Relaxed structures: Fr2NaInF6

In Fr2NaInF6, every In atom was replaced by Al, Ga or Tl. Each began in the structure of Fr2NaInF6, and the atoms and the lattice relaxed within its symmetry.

Fr2NaInF6 (Fm-3m), relaxed in LDA+SOC (our DFT code):
{"group": "Fm-3m", "cell": {"a": 8.778}, "sites": [["F", "24e", 0, 0, 0.2633], ["Fr", "8c", 0.25, 0.25, 0.25], ["In", "4b", 0, 0, 0.5], ["Na", "4a", 0, 0, 0]]}

Fr2NaInF6 (Fm-3m), relaxed in r2SCAN+D4+SOC (our DFT code):
{"group": "Fm-3m", "cell": {"a": 8.981}, "sites": [["F", "24e", 0, 0, 0.2664], ["Fr", "8c", 0.25, 0.25, 0.25], ["In", "4b", 0, 0, 0.5], ["Na", "4a", 0, 0, 0]]}

Fr2NaAlF6 (Fm-3m), relaxed in PBEsol (VASP):
{"group": "Fm-3m", "cell": {"a": 8.709}, "sites": [["Al", "4b", 0, 0, 0.5], ["F", "24e", 0, 0, 0.288], ["Fr", "8c", 0.25, 0.25, 0.25], ["Na", "4a", 0, 0, 0]]}

Fr2NaAlF6 (Fm-3m), relaxed in r2SCAN (our DFT code):
{"group": "Fm-3m", "cell": {"a": 8.765}, "sites": [["Al", "4b", 0, 0, 0.5], ["F", "24e", 0, 0, 0.2901], ["Fr", "8c", 0.25, 0.25, 0.25], ["Na", "4a", 0, 0, 0]]}

Fr2NaAlF6 (Fm-3m), relaxed in LDA+SOC (our DFT code):
{"group": "Fm-3m", "cell": {"a": 8.537}, "sites": [["Al", "4b", 0, 0, 0.5], ["F", "24e", 0, 0, 0.2863], ["Fr", "8c", 0.25, 0.25, 0.25], ["Na", "4a", 0, 0, 0]]}

Fr2NaAlF6 (Fm-3m), relaxed in r2SCAN+D4+SOC (our DFT code):
{"group": "Fm-3m", "cell": {"a": 8.733}, "sites": [["Al", "4b", 0, 0, 0.5], ["F", "24e", 0, 0, 0.2894], ["Fr", "8c", 0.25, 0.25, 0.25], ["Na", "4a", 0, 0, 0]]}

Fr2NaGaF6 (Fm-3m), relaxed in PBEsol (VASP):
{"group": "Fm-3m", "cell": {"a": 8.786}, "sites": [["F", "24e", 0, 0, 0.2802], ["Fr", "8c", 0.25, 0.25, 0.25], ["Ga", "4b", 0, 0, 0.5], ["Na", "4a", 0, 0, 0]]}

Fr2NaGaF6 (Fm-3m), relaxed in LDA+SOC (our DFT code):
{"group": "Fm-3m", "cell": {"a": 8.604}, "sites": [["F", "24e", 0, 0, 0.2786], ["Fr", "8c", 0.25, 0.25, 0.25], ["Ga", "4b", 0, 0, 0.5], ["Na", "4a", 0, 0, 0]]}

Fr2NaGaF6 (Fm-3m), relaxed in r2SCAN+D4+SOC (our DFT code):
{"group": "Fm-3m", "cell": {"a": 8.799}, "sites": [["F", "24e", 0, 0, 0.2818], ["Fr", "8c", 0.25, 0.25, 0.25], ["Ga", "4b", 0, 0, 0.5], ["Na", "4a", 0, 0, 0]]}

Fr2NaTlF6 (Fm-3m), relaxed in LDA+SOC (our DFT code):
{"group": "Fm-3m", "cell": {"a": 8.866}, "sites": [["F", "24e", 0, 0, 0.2563], ["Fr", "8c", 0.25, 0.25, 0.25], ["Na", "4a", 0, 0, 0], ["Tl", "4b", 0, 0, 0.5]]}

Fr2NaTlF6 (Fm-3m), relaxed in r2SCAN+D4+SOC (our DFT code):
{"group": "Fm-3m", "cell": {"a": 9.07}, "sites": [["F", "24e", 0, 0, 0.2592], ["Fr", "8c", 0.25, 0.25, 0.25], ["Na", "4a", 0, 0, 0], ["Tl", "4b", 0, 0, 0.5]]}

Fr2NaGaF6 (Fm-3m), held on the lattice of Fr2NaInF6, relaxed in HSE06 (our DFT code):
{"group": "Fm-3m", "cell": {"a": 9.099}, "sites": [["F", "24e", 0, 0, 0.2878], ["Fr", "8c", 0.25, 0.25, 0.25], ["Ga", "4b", 0, 0, 0.5], ["Na", "4a", 0, 0, 0]]}

Fr2NaGaF6 (Fm-3m), held on the lattice of Fr2NaInF6, relaxed in PBEsol (VASP):
{"group": "Fm-3m", "cell": {"a": 8.981}, "sites": [["F", "24e", 0, 0, 0.2839], ["Fr", "8c", 0.25, 0.25, 0.25], ["Ga", "4b", 0, 0, 0.5], ["Na", "4a", 0, 0, 0]]}

Fr2NaGaF6 (Fm-3m), held on the lattice of Fr2NaInF6, relaxed in r2SCAN (our DFT code):
{"group": "Fm-3m", "cell": {"a": 9.014}, "sites": [["F", "24e", 0, 0, 0.286], ["Fr", "8c", 0.25, 0.25, 0.25], ["Ga", "4b", 0, 0, 0.5], ["Na", "4a", 0, 0, 0]]}

Fr2NaGaF6 (Fm-3m), held on the lattice of Fr2NaInF6, relaxed in LDA+SOC (our DFT code):
{"group": "Fm-3m", "cell": {"a": 8.778}, "sites": [["F", "24e", 0, 0, 0.2821], ["Fr", "8c", 0.25, 0.25, 0.25], ["Ga", "4b", 0, 0, 0.5], ["Na", "4a", 0, 0, 0]]}

Fr2NaGaF6 (Fm-3m), held on the lattice of Fr2NaInF6, relaxed in r2SCAN+D4+SOC (our DFT code):
{"group": "Fm-3m", "cell": {"a": 8.982}, "sites": [["F", "24e", 0, 0, 0.2854], ["Fr", "8c", 0.25, 0.25, 0.25], ["Ga", "4b", 0, 0, 0.5], ["Na", "4a", 0, 0, 0]]}
